Relaxed structures: Fm-3m NdSe(100) on Fm-3m LuS(100)

4 cells of NdSe(100) on 5 of LuS(100), with [01-1] along [01-3]; the film is strained by +0.2% and +0.2% in the plane and +0.2% along its normal. The learned potential PET-MAD placed the film on the substrate, for up to three pairs of terminations. DFT then relaxed up to 6 Å on each side of the interface, with the rest of the substrate held and the rest of the film rigid, and the same atoms of each slab alone.

The interface (25 Lu, 16 Nd, 25 S and 16 Se atoms), relaxed in r2SCAN+rVV10:
82
Lattice="3.7756 7.5511 0 -7.5511 3.7756 0 0 0 38.4" pbc="T T F"
S -1.885 1.886 7.521
S -5.661 5.662 7.521
S -1.885 5.662 7.521
S 1.89 5.662 7.521
S -1.885 9.438 7.521
Lu -3.773 3.772 7.842
Lu 0.002 3.772 7.842
Lu -3.773 7.548 7.842
Lu 0.002 7.548 7.842
Lu -3.773 11.324 7.842
Lu -1.887 1.887 10.344
Lu -5.663 5.663 10.344
Lu -1.887 5.663 10.344
Lu 1.888 5.663 10.344
Lu -1.887 9.439 10.344
S 0 0.001 10.405
S -3.776 3.776 10.405
S 0 3.776 10.405
S -3.776 7.552 10.405
S 0 7.552 10.405
Lu 0 0 13.041
S -1.888 1.888 13.041
Lu -3.776 3.776 13.041
Lu 0 3.776 13.041
S -5.663 5.663 13.041
S -1.888 5.663 13.041
S 1.888 5.663 13.041
Lu -3.776 7.551 13.041
Lu 0 7.551 13.041
S -1.888 9.439 13.041
S -0.002 0.006 15.688
S -0.01 3.771 15.691
Lu 1.885 5.663 15.7
S -3.777 7.546 15.694
S -0.012 7.554 15.686
Lu -1.906 1.878 15.783
S -3.785 3.776 15.772
Lu -5.663 5.675 15.792
Lu -1.885 5.653 15.791
Lu -1.906 9.448 15.784
Lu -0.046 0.082 18.291
Lu 0.025 3.703 18.297
S 1.885 5.662 18.301
Lu -0.08 7.509 18.284
Lu -3.701 7.58 18.306
S -1.971 1.851 18.491
Lu -3.793 3.777 18.526
S -1.856 5.59 18.509
S -5.609 5.707 18.512
S -1.936 9.504 18.494
Se -0.111 1.888 21.413
Se -3.877 3.775 21.372
Se -2.012 7.558 21.409
Nd -1.051 4.795 21.573
Se 1.78 5.666 21.555
Nd -4.902 6.607 21.579
Nd 0.9 8.498 21.604
Nd -2.939 10.32 21.613
Nd -0.127 1.889 24.422
Nd -2.018 7.556 24.421
Nd -3.903 3.774 24.464
Se -1.067 4.712 24.477
Nd 1.759 5.665 24.477
Se -4.837 6.614 24.48
Se 0.806 8.488 24.491
Se -2.969 10.396 24.495
Se -0.133 1.889 27.397
Se -3.908 3.776 27.397
Nd -1.077 4.721 27.439
Se 1.755 5.664 27.397
Nd -4.853 6.609 27.439
Se -2.021 7.552 27.397
Nd 0.81 8.496 27.439
Nd -2.965 10.384 27.439
Nd -0.135 1.892 30.309
Nd -3.91 3.78 30.309
Nd 1.753 5.668 30.309
Nd -2.023 7.556 30.309
Se -1.077 4.724 30.627
Se -4.853 6.612 30.627
Se 0.81 8.5 30.627
Se -2.965 10.387 30.627

The strained slab of Fm-3m NdSe(100) alone (16 Nd and 16 Se atoms), relaxed in r2SCAN+rVV10:
32
Lattice="3.7756 7.5511 0 -7.5511 3.7756 0 0 0 23.04" pbc="T T F"
Se -0.142 1.889 6.925
Se -3.918 3.777 6.925
Se 1.746 5.665 6.924
Se -2.03 7.553 6.924
Nd -1.086 4.721 7.333
Nd -4.861 6.609 7.333
Nd 0.802 8.497 7.333
Nd -2.974 10.384 7.334
Nd -0.141 1.887 10.015
Nd -3.917 3.775 10.015
Nd 1.746 5.662 10.014
Nd -2.029 7.551 10.014
Se -1.085 4.719 10.148
Se -4.861 6.606 10.148
Se 0.803 8.494 10.148
Se -2.973 10.382 10.148
Se -0.141 1.884 13.015
Se -3.916 3.771 13.015
Se 1.747 5.659 13.015
Se -2.029 7.547 13.015
Nd -1.085 4.716 13.057
Nd -4.861 6.604 13.057
Nd 0.802 8.492 13.057
Nd -2.973 10.379 13.057
Nd -0.143 1.887 15.927
Nd -3.918 3.775 15.927
Nd 1.745 5.663 15.927
Nd -2.031 7.551 15.927
Se -1.085 4.719 16.245
Se -4.861 6.607 16.245
Se 0.803 8.495 16.245
Se -2.973 10.383 16.245
